Relaxed surfaces of Ta2S3 (P21/m)

Miller indices refer to the conventional cell with roughly a = 6.3 Å, b = 3.3 Å, c = 8.9 Å, beta = 103.0°. A slab's termination, or an adsorbate's site, needn't be the most stable one. Unless it was free, the lattice is the bulk crystal's, which may come from another functional.

A (10-1) slab (18 S and 12 Ta atoms), relaxed in r2SCAN:
30
Lattice="3.3261 0 0 0 9.6089 0 0 0 29.5139" pbc="T T F"
S 0.832 0.605 7.51
S 2.495 7.105 7.521
S 2.495 3.569 7.895
Ta 0.832 5.327 8.258
Ta 0.832 8.366 9.058
Ta 2.495 1.287 9.172
Ta 2.495 4.345 10.289
S 0.832 6.137 10.518
S 2.495 9.043 10.685
S 0.832 2.444 10.848
S 2.495 4.4 13.032
S 0.832 7.515 13.212
S 2.495 0.748 13.525
Ta 0.832 2.516 13.688
Ta 0.832 5.606 14.651
Ta 2.495 8.137 14.862
Ta 2.495 1.618 15.825
S 0.832 3.386 15.989
S 2.495 6.228 16.302
S 0.832 9.343 16.482
S 2.495 1.69 18.666
S 0.832 4.7 18.829
S 2.495 7.606 18.996
Ta 0.832 9.399 19.225
Ta 0.832 2.847 20.342
Ta 2.495 5.377 20.456
Ta 2.495 8.416 21.256
S 0.832 0.565 21.618
S 2.495 3.529 22.004
S 0.832 6.639 21.993

A (112) slab (30 S and 20 Ta atoms), relaxed in r2SCAN:
50
Lattice="7.0504 0 0 1.3876 10.9862 0 0 0 26.3527" pbc="T T F"
S 3.418 5.064 7.207
S 1.227 8.033 8.142
S 6.993 0.598 8.482
Ta 3.154 3.09 8.498
S 4.828 8.218 8.452
S 3.259 0.596 8.556
Ta 2.799 9.719 8.792
Ta 6.777 9.794 8.871
Ta 4.596 5.62 9.191
S 5.142 3.348 9.694
S 1.21 3.639 9.683
Ta 1.599 1.348 10.525
S 6.643 6.279 10.541
Ta 1.077 8.289 10.631
S 3.076 6.568 10.793
Ta 3.215 4.042 11.06
Ta 5.124 8.141 11.073
S 3.09 9.869 11.143
S 6.567 10.125 11.199
S 6.762 1.927 11.944
S 3.41 1.731 12.012
S 5.027 4.469 12.839
Ta 1.426 10.724 12.841
Ta 6.43 6.425 13.005
S 1.56 4.74 13.097
Ta 3.578 6.377 13.347
S 1.396 8.062 13.255
Ta 1.531 2.078 13.512
S 4.98 8.333 13.513
S 5.21 0.085 14.34
S 3.245 10.875 14.409
S 3.44 2.677 15.154
S 6.917 2.933 15.21
Ta 4.883 4.661 15.28
Ta 6.793 8.76 15.293
S 6.931 6.234 15.56
Ta 1.88 4.513 15.721
Ta 7.02 0.468 15.828
S 3.364 6.523 15.812
S 1.747 9.163 16.669
S 4.865 9.454 16.659
Ta 5.411 7.182 17.161
Ta 3.231 3.008 17.481
Ta 7.208 3.082 17.561
S 5.36 1.22 17.796
S 1.627 1.217 17.87
S 5.18 4.584 17.9
Ta 6.853 9.712 17.855
S 1.73 4.769 18.211
S 6.589 7.738 19.146

A (011) slab (24 S and 16 Ta atoms), relaxed in r2SCAN:
40
Lattice="6.2165 0 0 -1.9854 9.2462 0 0 0 26.7281" pbc="T T F"
S -0.324 4.153 7.408
S 4.905 0.778 7.651
S 2.143 6.683 8.089
Ta 3.86 5.059 8.356
Ta 0.397 1.965 8.737
S 2.587 3.14 8.774
Ta 3.693 8.409 9.21
S 1.685 0.041 9.322
Ta 0.977 4.861 9.574
S -1.279 6.301 10.05
S -0.53 3.08 10.621
Ta 3.343 4.234 10.925
S 2.475 9.017 11.112
Ta 0.446 0.819 11.356
S 1.719 5.915 11.633
S 2.575 2.153 11.975
Ta 3.801 7.3 12.2
S -0.268 8.285 12.542
Ta 0.916 3.835 12.579
S 4.693 4.974 13.069
S 5.754 1.879 13.659
Ta 3.315 3.018 14.149
S 2.514 7.815 14.186
Ta -1.555 8.799 14.528
S 1.656 4.7 14.753
S 2.513 0.938 15.095
Ta 3.785 6.034 15.372
S -0.229 7.083 15.616
Ta 0.888 2.619 15.804
S 4.761 3.773 16.108
S 5.51 0.552 16.678
Ta 3.254 1.992 17.154
S 2.546 6.812 17.406
Ta -1.448 7.691 17.518
S 1.645 3.713 17.954
Ta 3.834 4.889 17.991
Ta 0.371 1.794 18.372
S 2.088 0.17 18.639
S -0.673 6.075 19.077
S 4.555 2.7 19.32

A (11-1) slab (24 S and 16 Ta atoms), relaxed in r2SCAN with the first 16 atoms held:
40
Lattice="7.0504 0 0 -3.3197 8.8551 0 0 0 26.1636" pbc="T T F"
Ta 2.141 8.147 10.991
Ta 1.71 4.986 11.486
S 3.618 0.764 11.574
S 0.294 0.558 11.732
Ta -1.118 5.191 11.821
Ta 5.502 2.03 12.316
S 3.895 4.002 12.913
S 0.37 3.63 12.999
S -1.347 7.208 13.164
S 2.179 6.837 13.251
Ta 0.572 8.808 13.848
Ta 0.141 5.647 14.343
S 2.049 1.426 14.431
S 5.775 1.219 14.59
Ta 4.363 5.852 14.678
Ta 3.933 2.691 15.173
S 1.901 5.69 7.407
S -1.837 5.442 7.705
S 1.445 0.052 8.277
Ta 3.442 7.337 8.49
S 5.002 0.124 8.641
Ta 3.323 4.496 8.992
Ta 0.35 4.708 9.011
Ta -0.144 1.27 9.564
S 1.757 2.96 9.973
S 5.463 3.296 10.018
S 0.185 6.618 10.369
S 3.816 6.219 10.587
S 2.258 4.619 15.576
S -1.161 4.22 15.795
S 0.611 7.543 16.145
S -2.734 7.878 16.191
Ta 2.487 0.713 16.599
Ta -1.327 6.13 17.153
Ta 2.751 6.342 17.172
S 4.391 1.859 17.522
Ta 2.632 3.502 17.674
S 0.898 1.932 17.887
S 0.86 5.396 18.459
S 4.173 5.148 18.757

A (101) slab (18 S and 12 Ta atoms), relaxed in r2SCAN:
30
Lattice="3.3261 0 0 0 11.9038 0 0 0 27.3308" pbc="T T F"
S 0.832 2.581 7.45
S 0.832 11.025 7.771
Ta 2.495 0.846 8.178
S 0.832 7.344 8.179
Ta 0.832 4.938 8.492
Ta 2.495 6.754 9.87
S 2.495 4.316 10.076
Ta 0.832 11.351 10.251
S 2.495 1.22 10.467
S 2.495 9.435 10.778
S 0.832 6.782 11.933
S 0.832 3.057 12.542
Ta 2.495 4.837 12.512
S 0.832 11.813 12.839
Ta 0.832 9.378 12.86
S 2.495 8.657 14.492
Ta 2.495 11.092 14.471
Ta 0.832 3.729 14.819
S 2.495 5.51 14.788
S 2.495 1.785 15.398
S 0.832 11.036 16.553
S 0.832 7.347 16.863
Ta 2.495 9.12 17.08
S 0.832 4.251 17.255
Ta 0.832 1.812 17.461
Ta 2.495 3.628 18.839
S 2.495 1.223 19.152
Ta 0.832 7.721 19.153
S 2.495 9.445 19.56
S 2.495 5.986 19.881

A (21-2) slab (30 S and 20 Ta atoms), relaxed in r2SCAN:
50
Lattice="9.1048 0 0 2.8889 9.1644 0 0 0 26.4109" pbc="T T F"
S 1.922 5.598 7.571
S 10.248 9.1 8.091
S 4.936 5.843 8.771
Ta 2.919 7.617 8.768
S 1.621 0.155 8.936
Ta 9.252 4.607 8.876
S 7.152 3.25 9.122
Ta 8.741 1.37 9.51
S 8.371 6.696 9.595
Ta 2.903 4.833 9.688
S 4.896 0.694 10.301
S 1.292 3.18 10.406
Ta 9.932 8.557 10.5
Ta 6.676 5.339 10.695
S 2.646 6.814 11.02
Ta 6.443 2.17 11.416
S 4.582 3.964 11.427
Ta 9.616 5.383 11.384
S 5.91 7.43 11.695
S 8.472 0.873 11.788
S 7.836 4.07 12.449
Ta 4.47 0.178 12.637
S 2.45 1.449 12.655
S 9.226 7.493 12.869
Ta 4.31 6.066 12.952
S 2.152 4.736 13.542
Ta 7.067 6.163 13.459
S 6.04 1.615 13.756
Ta 4.019 2.886 13.774
S 3.542 8.159 13.961
S 9.122 2.191 14.623
S 5.468 4.799 14.716
Ta 2.046 0.895 14.995
Ta 10.867 6.845 15.027
S 6.796 8.265 14.983
S 8.732 5.414 15.391
Ta 4.702 6.89 15.716
Ta 1.446 3.671 15.911
S 10.086 9.049 16.005
S 3.593 2.37 16.11
Ta 8.475 7.396 16.723
S 3.007 5.533 16.816
Ta 8.853 1.694 16.901
S 4.226 8.979 17.289
S 6.868 2.91 17.475
Ta 11.231 7.622 17.535
Ta 8.459 4.611 17.643
S 6.442 6.386 17.64
S 1.13 3.129 18.32
S 9.456 6.63 18.84
